Relaxed structures from a DFT study of the etch step (*Si)2(*SiH)SiF + HF(g) → (*Si)2SiF2 + *SiH2 (HF breaking the Si-Si dimer bond; doped with As; As in place of a subsurface Si, two bonds from the site) on Si(100)-(2×1), with one H on each dimer atom

They can include metastable forms, forms that only their symmetry keeps from distorting, and reference structures, such as a clean host or a free molecule. Many lattices were held, and may come from another functional. Learned potentials proposed many of the starting structures, and made any amorphous part.

A slab (1 As, 2 F, 24 H and 55 Si atoms, net moment 1 μB), relaxed in r2SCAN+rVV10 with the first 32 atoms held:
82
Lattice="10.8715 0 0 0 10.8715 0 0 0 25" pbc="T T F"
H 0.806 0.806 6.005
H 6.239 0.804 6
H 1.912 1.912 6.005
H 7.35 1.914 6
H 3.524 3.524 6.005
H 8.957 3.522 6
H 4.63 4.63 6.005
H 10.068 4.632 6
H 0.804 6.239 6
H 6.242 6.242 6.005
H 7.348 7.348 6.005
H 1.914 7.35 6
H 3.522 8.957 6
H 8.959 8.959 6.005
H 4.632 10.068 6
H 10.066 10.066 6.005
Si 0 0 6.928
Si 5.436 0 6.928
Si 2.718 2.718 6.928
Si 8.154 2.718 6.928
Si 0 5.436 6.928
Si 5.436 5.436 6.928
Si 2.718 8.154 6.928
Si 8.154 8.154 6.928
Si 4.077 1.359 8.287
Si 9.513 1.359 8.287
Si 1.359 4.077 8.287
Si 6.795 4.077 8.287
Si 4.077 6.795 8.287
Si 9.513 6.795 8.287
Si 1.359 9.513 8.287
Si 6.795 9.513 8.287
Si 8.132 0.022 9.639
Si 5.472 2.687 9.639
Si 10.851 2.739 9.639
Si 8.184 5.4 9.636
Si 2.687 5.472 9.639
Si 0.021 8.132 9.639
Si 5.401 8.182 9.637
Si 2.739 10.852 9.639
Si 1.353 1.355 10.905
Si 4.026 4.028 10.876
Si 6.851 6.847 10.87
Si 9.516 9.516 10.902
Si 6.798 1.355 11.075
Si 9.514 4.072 11.07
Si 1.354 6.796 11.074
Si 4.074 9.515 11.069
Si 2.708 2.701 12.233
As 5.441 5.432 12.189
Si 8.173 8.167 12.227
Si 10.87 10.87 12.213
Si 8.163 2.711 12.461
Si 10.861 5.439 12.466
Si 2.708 8.163 12.455
Si 5.438 10.863 12.464
Si 9.591 1.273 13.708
Si 3.997 1.413 13.698
Si 1.407 3.988 13.7
Si 6.751 4.131 13.731
Si 4.134 6.753 13.72
Si 9.434 6.872 13.71
Si 6.878 9.437 13.699
Si 1.275 9.59 13.707
Si 3.237 4.886 14.83
Si 2.21 0.499 14.921
Si 0.505 2.195 14.926
Si 4.933 3.195 14.889
Si 7.646 5.955 14.923
Si 5.957 7.657 14.913
Si 10.363 8.66 14.922
Si 8.662 10.36 14.92
H 2.596 0.122 16.313
H 0.131 2.585 16.316
H 5.308 2.858 16.291
H 8.014 5.539 16.304
H 5.535 8.049 16.285
H 10.746 8.279 16.313
H 8.276 10.739 16.311
F 2.874 5.332 16.374
H 4.334 5.516 17.302
F 5.255 5.538 17.465

A slab (1 As, 2 F, 24 H and 55 Si atoms, net moment 1 μB), relaxed in r2SCAN+rVV10 with the first 32 atoms held:
82
Lattice="10.8715 0 0 0 10.8715 0 0 0 25" pbc="T T F"
H 0.806 0.806 6.005
H 6.239 0.804 6
H 1.912 1.912 6.005
H 7.35 1.914 6
H 3.524 3.524 6.005
H 8.957 3.522 6
H 4.63 4.63 6.005
H 10.068 4.632 6
H 0.804 6.239 6
H 6.242 6.242 6.005
H 7.348 7.348 6.005
H 1.914 7.35 6
H 3.522 8.957 6
H 8.959 8.959 6.005
H 4.632 10.068 6
H 10.066 10.066 6.005
Si 0 0 6.928
Si 5.436 0 6.928
Si 2.718 2.718 6.928
Si 8.154 2.718 6.928
Si 0 5.436 6.928
Si 5.436 5.436 6.928
Si 2.718 8.154 6.928
Si 8.154 8.154 6.928
Si 4.077 1.359 8.287
Si 9.513 1.359 8.287
Si 1.359 4.077 8.287
Si 6.795 4.077 8.287
Si 4.077 6.795 8.287
Si 9.513 6.795 8.287
Si 1.359 9.513 8.287
Si 6.795 9.513 8.287
Si 8.131 0.021 9.639
Si 5.471 2.686 9.639
Si 10.853 2.739 9.638
Si 8.185 5.4 9.635
Si 2.686 5.471 9.639
Si 0.02 8.132 9.639
Si 5.4 8.186 9.637
Si 2.739 10.853 9.638
Si 1.355 1.355 10.906
Si 4.021 4.023 10.874
Si 6.851 6.85 10.866
Si 9.516 9.516 10.903
Si 6.795 1.351 11.074
Si 9.517 4.073 11.067
Si 1.353 6.797 11.073
Si 4.073 9.52 11.07
Si -0.001 -0.001 12.212
Si 2.708 2.698 12.241
As 5.435 5.435 12.173
Si 8.171 8.169 12.229
Si 8.167 2.706 12.449
Si 10.866 5.436 12.466
Si 2.702 8.173 12.452
Si 5.433 10.867 12.473
Si 9.595 1.278 13.704
Si 3.991 1.413 13.718
Si 1.408 3.986 13.706
Si 6.747 4.128 13.701
Si 4.131 6.758 13.703
Si 9.443 6.877 13.705
Si 6.879 9.442 13.705
Si 1.278 9.602 13.712
Si 3.244 4.898 14.822
Si 2.201 0.504 14.948
Si 0.496 2.199 14.94
Si 4.941 3.208 14.885
Si 7.648 5.946 14.892
Si 5.957 7.646 14.896
Si 10.366 8.665 14.922
Si 8.666 10.367 14.919
H 2.584 0.108 16.332
H 0.08 2.592 16.314
H 5.347 2.908 16.287
H 7.992 5.523 16.28
H 5.535 7.99 16.285
H 10.742 8.281 16.314
H 8.281 10.746 16.311
F 2.864 5.324 16.368
H 2.67 3.865 17.312
F 2.646 2.943 17.462

A slab (1 As, 2 F, 24 H and 55 Si atoms, net moment 1 μB), relaxed in r2SCAN+rVV10 with the first 32 atoms held:
82
Lattice="10.8715 0 0 0 10.8715 0 0 0 25" pbc="T T F"
H 0.806 0.806 6.005
H 6.239 0.804 6
H 1.912 1.912 6.005
H 7.35 1.914 6
H 3.524 3.524 6.005
H 8.957 3.522 6
H 4.63 4.63 6.005
H 10.068 4.632 6
H 0.804 6.239 6
H 6.242 6.242 6.005
H 7.348 7.348 6.005
H 1.914 7.35 6
H 3.522 8.957 6
H 8.959 8.959 6.005
H 4.632 10.068 6
H 10.066 10.066 6.005
Si 0 0 6.928
Si 5.436 0 6.928
Si 2.718 2.718 6.928
Si 8.154 2.718 6.928
Si 0 5.436 6.928
Si 5.436 5.436 6.928
Si 2.718 8.154 6.928
Si 8.154 8.154 6.928
Si 4.077 1.359 8.287
Si 9.513 1.359 8.287
Si 1.359 4.077 8.287
Si 6.795 4.077 8.287
Si 4.077 6.795 8.287
Si 9.513 6.795 8.287
Si 1.359 9.513 8.287
Si 6.795 9.513 8.287
Si 8.132 0.02 9.64
Si 5.473 2.686 9.638
Si 10.851 2.74 9.639
Si 8.183 5.401 9.635
Si 2.686 5.472 9.639
Si 0.02 8.133 9.639
Si 5.401 8.184 9.638
Si 2.739 10.852 9.637
Si 1.354 1.352 10.903
Si 4.025 4.025 10.872
Si 6.853 6.851 10.871
Si 9.514 9.514 10.906
Si 6.798 1.353 11.075
Si 9.514 4.077 11.07
Si 1.35 6.796 11.073
Si 4.073 9.519 11.069
Si 10.869 0 12.212
Si 2.71 2.696 12.229
As 5.438 5.432 12.18
Si 8.177 8.162 12.239
Si 8.164 2.712 12.456
Si 10.861 5.44 12.469
Si 2.702 8.168 12.45
Si 5.438 10.865 12.468
Si 9.593 1.279 13.707
Si 3.996 1.416 13.704
Si 1.407 3.982 13.686
Si 6.75 4.134 13.72
Si 4.13 6.756 13.705
Si 9.447 6.876 13.727
Si 6.879 9.441 13.705
Si 1.272 9.593 13.708
Si 3.23 4.894 14.814
Si 2.207 0.5 14.921
Si 0.507 2.199 14.926
Si 4.93 3.211 14.888
Si 7.651 5.951 14.913
Si 5.955 7.647 14.898
Si 10.364 8.671 14.935
Si 8.663 10.369 14.92
H 2.593 0.121 16.312
H 0.137 2.584 16.317
H 5.314 2.895 16.295
F 2.774 5.35 16.335
F 0.15 5.52 16.343
H 7.982 5.53 16.303
H 5.526 7.997 16.283
H 10.744 8.321 16.331
H 8.275 10.753 16.31
H 1.072 5.493 16.507
